Relaxed structures: R-3m Ba3As2O8(0001) on I4/mmm Ba2ZrO4(001)

3 cells of Ba3As2O8(0001) on 5 of Ba2ZrO4(001), with [1-210] along [1-10]; the film is strained by +2.8% and −1.1% in the plane and −0.3% along its normal. The learned potential PET-MAD placed the film on the substrate, for up to three pairs of terminations. DFT then relaxed up to 6 Å on each side of the interface, with the rest of the substrate held and the rest of the film rigid, and the same atoms of each slab alone.

The interface (18 As, 57 Ba, 132 O and 15 Zr atoms), relaxed in r2SCAN+rVV10:
222
Lattice="4.1816 4.1816 0 -12.5449 8.3632 0 0 0 53.76" pbc="T T F"
O -4.193 4.186 7.262
O -0.012 4.186 7.262
O 4.17 4.186 7.262
O -8.375 8.367 7.262
O -4.193 8.367 7.262
Ba -2.087 2.093 7.38
Ba 2.094 2.093 7.38
Ba -6.269 6.275 7.38
Ba -2.087 6.275 7.38
Ba -6.269 10.457 7.38
Zr -0.003 0.002 9.327
O -0.007 2.093 9.332
Zr -4.185 4.184 9.327
O -2.096 4.179 9.33
Zr -0.003 4.184 9.327
O 2.086 4.179 9.33
O -8.37 6.275 9.332
O -4.188 6.275 9.332
O -0.007 6.275 9.332
O -10.459 8.36 9.33
Zr -8.366 8.366 9.327
O -6.277 8.36 9.33
Zr -4.185 8.366 9.327
O -2.096 8.36 9.33
O -8.37 10.457 9.332
Ba -2.094 2.091 11.335
Ba 2.088 2.091 11.335
Ba -6.276 6.273 11.335
Ba -2.094 6.273 11.335
Ba -6.276 10.454 11.335
O -0.005 0.008 11.477
O -4.187 4.19 11.477
O -0.006 4.19 11.477
O -8.369 8.371 11.477
O -4.187 8.371 11.477
O -2.091 2.091 13.94
O 2.091 2.091 13.94
O -6.272 6.272 13.94
O -2.091 6.272 13.94
O -6.272 10.454 13.94
Ba 0 0 14.076
Ba -4.182 4.182 14.076
Ba 0 4.182 14.076
Ba -8.363 8.363 14.076
Ba -4.182 8.363 14.076
Zr -2.091 2.091 16.058
O 0 2.091 16.058
Zr 2.091 2.091 16.058
O -6.272 4.182 16.058
O -2.091 4.182 16.058
O 2.091 4.182 16.058
O -8.363 6.272 16.058
Zr -6.272 6.272 16.058
O -4.182 6.272 16.058
Zr -2.091 6.272 16.058
O 0 6.272 16.058
O -10.454 8.363 16.058
O -6.272 8.363 16.058
O -8.363 10.454 16.058
Zr -6.272 10.454 16.058
Ba 0 0 18.041
Ba -4.182 4.182 18.041
Ba 0 4.182 18.041
Ba -8.363 8.363 18.041
Ba -4.182 8.363 18.041
O -2.091 2.091 18.177
O 2.091 2.091 18.177
O -6.272 6.272 18.177
O -2.091 6.272 18.177
O -6.272 10.454 18.177
O 4.043 4.178 20.64
O -8.231 8.284 20.642
O -4.262 8.491 20.634
O -4.153 3.999 20.673
O 0.072 4.301 20.72
Ba -2.044 2.135 20.817
Ba 2.109 2.172 20.771
Ba -6.356 6.21 20.768
Ba -2.006 6.292 20.782
Ba -6.317 10.363 20.776
O -4.124 6.256 22.413
O -10.453 8.468 22.444
Zr -4.279 8.242 22.741
Zr -8.467 8.261 22.743
O 0.049 2.152 22.816
Zr -4.17 4.25 22.828
Zr 0.096 4.277 22.817
Zr -12.46 8.339 22.79
O -2.125 8.364 22.802
O -8.315 10.414 22.81
O -2.027 4.246 22.902
O 2.167 4.233 22.901
O -8.53 6.182 22.86
O -6.357 8.178 22.875
O 0.078 6.342 22.999
Ba 2.128 2.14 24.711
Ba -1.733 2.268 24.79
O -4.254 4.701 24.826
Ba -6.68 6.027 24.787
Ba -2.02 6.316 24.788
O -4.249 8.076 24.834
O -12.151 8.394 24.807
O 0.114 4.191 24.941
O -8.612 8.312 24.851
Ba -6.519 9.934 24.954
Ba -4.485 6.606 27.218
Ba -10.012 8.133 27.238
Ba 0.747 4.913 27.346
O -7.999 10.192 27.522
O 1.892 2.426 27.642
O -1.265 2.955 27.577
O -6.71 4.501 27.56
O -2 5.587 27.646
O -5.144 9.581 27.632
O -7.225 7.168 27.73
O -3.908 3.56 27.887
O 3.73 4.453 27.914
As -2.355 4.037 28.297
As -7.761 5.64 28.253
As -9.119 11.217 28.29
O -4.474 6.538 29.738
O -10.163 7.816 29.737
Ba 0.091 1.952 29.838
O 1.001 4.967 29.808
Ba -1.482 7.392 29.811
Ba -6.811 8.992 29.777
O -7.757 5.467 29.934
O -2.075 4.086 29.965
O -9.113 10.893 29.951
As -4.566 6.494 31.422
As -10.108 7.899 31.42
As 1.016 5.087 31.482
O -5.008 4.935 31.935
O -8.552 8.331 31.94
O -1.603 1.343 31.986
O -0.113 6.241 31.991
O -3.026 6.889 32.027
O -5.697 7.628 31.965
O -11.242 9.032 31.973
O -6.331 10.538 32.018
O 0.604 3.554 32.086
Ba -2.224 4.166 32.55
Ba -7.8 5.56 32.55
Ba -9.194 11.135 32.55
Ba 0.1 1.836 34.178
Ba -1.294 7.412 34.178
Ba -6.87 8.805 34.178
O 2.169 3.995 34.725
O -3.407 5.389 34.725
O -8.982 6.783 34.725
O -2.705 2.445 34.763
O -0.525 4.658 34.769
O -6.101 6.052 34.769
O -4.098 8.021 34.763
O -9.674 9.415 34.763
O -7.494 11.627 34.769
As 1.028 5.088 35.336
As -4.547 6.481 35.336
As -10.123 7.875 35.336
O 0.087 1.865 36.744
O -1.307 7.44 36.744
O -6.882 8.834 36.744
Ba -2.222 4.165 36.886
Ba -7.798 5.559 36.886
Ba -9.191 11.134 36.886
O 1.043 5.062 37.03
O -4.533 6.456 37.03
O -10.108 7.85 37.03
As 0.101 1.844 38.438
As -1.292 7.42 38.438
As -6.868 8.814 38.438
O -0.35 0.307 39.014
O 1.656 2.273 39.003
O -1.036 2.941 39.046
O -3.92 3.666 39.003
O -1.744 5.883 39.014
O -7.319 7.276 39.014
O -2.43 8.517 39.046
O -5.314 9.242 39.003
O -8.006 9.911 39.046
Ba 1.028 5.095 39.597
Ba -4.547 6.489 39.597
Ba -10.123 7.883 39.597
Ba -2.223 4.159 41.224
Ba -7.799 5.553 41.224
Ba -9.193 11.129 41.224
O -1.454 1.405 41.816
O 0.548 3.374 41.81
O -5.028 4.768 41.81
O -0.154 6.318 41.772
O -2.848 6.981 41.816
O -5.73 7.712 41.772
O -8.424 8.375 41.816
O -11.305 9.106 41.772
O -6.422 10.344 41.81
As 0.1 1.835 42.356
As -1.294 7.41 42.356
As -6.87 8.804 42.356
O -2.253 4.194 43.762
O -7.829 5.588 43.762
O -9.223 11.164 43.762
O 0.122 1.802 44.048
Ba 1.039 5.09 43.981
Ba -4.537 6.484 43.981
O -1.272 7.378 44.048
Ba -10.112 7.878 43.981
O -6.848 8.771 44.048
As -2.223 4.165 45.458
As -7.799 5.559 45.458
As -9.193 11.134 45.458
O -2.615 2.615 46.03
O -0.68 4.575 46.033
O -6.256 5.969 46.033
O -4.009 8.191 46.03
O -9.584 9.585 46.03
O -7.65 11.545 46.033
O 2.23 3.872 46.077
O -3.345 5.266 46.077
O -8.921 6.66 46.077
Ba 0.122 1.835 46.483
Ba -1.272 7.41 46.483
Ba -6.847 8.804 46.483

The strained slab of R-3m Ba3As2O8(0001) alone (18 As, 27 Ba and 72 O atoms), relaxed in r2SCAN+rVV10:
117
Lattice="4.1816 4.1816 0 -12.5449 8.3632 0 0 0 33.6" pbc="T T F"
Ba 1.002 5.102 7.216
Ba -4.574 6.494 7.216
Ba -10.151 7.888 7.216
O 1.849 2.281 7.62
O -1.017 3.164 7.564
O -3.727 3.676 7.624
O -6.591 4.56 7.564
O -5.121 9.249 7.623
O -7.985 10.135 7.564
O 3.655 4.357 7.703
O -1.92 5.751 7.699
O -7.498 7.145 7.7
As -2.215 4.163 8.218
As -7.791 5.557 8.218
As -9.185 11.132 8.218
Ba 0.109 1.9 9.714
O 0.964 5.075 9.654
O -4.609 6.47 9.654
Ba -1.289 7.473 9.714
O -10.188 7.862 9.654
Ba -6.864 8.867 9.713
O -2.193 4.048 9.907
O -7.769 5.441 9.907
O -9.167 11.012 9.907
As 1.022 5.096 11.344
As -4.554 6.489 11.344
As -10.13 7.883 11.344
O -1.598 1.327 11.857
O 0.612 3.548 11.907
O -4.964 4.941 11.905
O -0.097 6.23 11.91
O -2.992 6.903 11.858
O -5.673 7.623 11.91
O -8.568 8.296 11.857
O -11.249 9.016 11.911
O -6.359 10.516 11.906
Ba -2.218 4.16 12.462
Ba -7.794 5.554 12.462
Ba -9.187 11.129 12.462
Ba 0.106 1.83 14.089
Ba -1.288 7.406 14.089
Ba -6.863 8.8 14.089
O 2.175 3.989 14.637
O -3.4 5.383 14.637
O -8.976 6.777 14.637
O -2.698 2.44 14.675
O -0.519 4.652 14.681
O -6.094 6.046 14.681
O -4.092 8.015 14.675
O -9.668 9.409 14.675
O -7.488 11.621 14.681
As 1.034 5.082 15.248
As -4.541 6.476 15.248
As -10.117 7.87 15.248
O 0.093 1.859 16.656
O -1.301 7.434 16.656
O -6.876 8.828 16.656
Ba -2.216 4.159 16.798
Ba -7.791 5.553 16.798
Ba -9.185 11.129 16.798
O 1.049 5.056 16.942
O -4.527 6.45 16.942
O -10.102 7.844 16.942
As 0.108 1.839 18.35
As -1.286 7.414 18.35
As -6.862 8.808 18.35
O -0.344 0.301 18.926
O 1.662 2.267 18.915
O -3.914 3.661 18.915
O -1.738 5.877 18.926
O -7.313 7.271 18.926
O -5.308 9.236 18.915
O -1.03 2.936 18.958
O -2.424 8.511 18.958
O -8 9.905 18.958
Ba 1.034 5.089 19.509
Ba -4.541 6.483 19.509
Ba -10.117 7.877 19.509
Ba -2.217 4.153 21.136
Ba -7.793 5.547 21.136
Ba -9.187 11.123 21.136
O -1.448 1.4 21.728
O 0.554 3.369 21.722
O -5.022 4.763 21.722
O -0.148 6.312 21.684
O -2.842 6.975 21.728
O -5.723 7.706 21.684
O -8.418 8.369 21.728
O -11.299 9.1 21.684
O -6.415 10.338 21.722
As 0.106 1.829 22.268
As -1.288 7.405 22.268
As -6.863 8.799 22.268
O -2.247 4.188 23.674
O -7.823 5.582 23.674
O -9.216 11.158 23.674
Ba 1.045 5.085 23.893
Ba -4.531 6.479 23.893
Ba -10.106 7.872 23.893
O 0.128 1.796 23.96
O -1.266 7.372 23.96
O -6.842 8.766 23.96
As -2.217 4.159 25.37
As -7.793 5.553 25.37
As -9.187 11.129 25.37
O -2.609 2.61 25.942
O -0.674 4.57 25.945
O -6.249 5.964 25.945
O -4.002 8.185 25.942
O -9.578 9.579 25.942
O -7.643 11.539 25.945
O 2.237 3.866 25.989
O -3.339 5.26 25.989
O -8.915 6.654 25.989
Ba 0.128 1.829 26.395
Ba -1.266 7.405 26.395
Ba -6.841 8.798 26.395
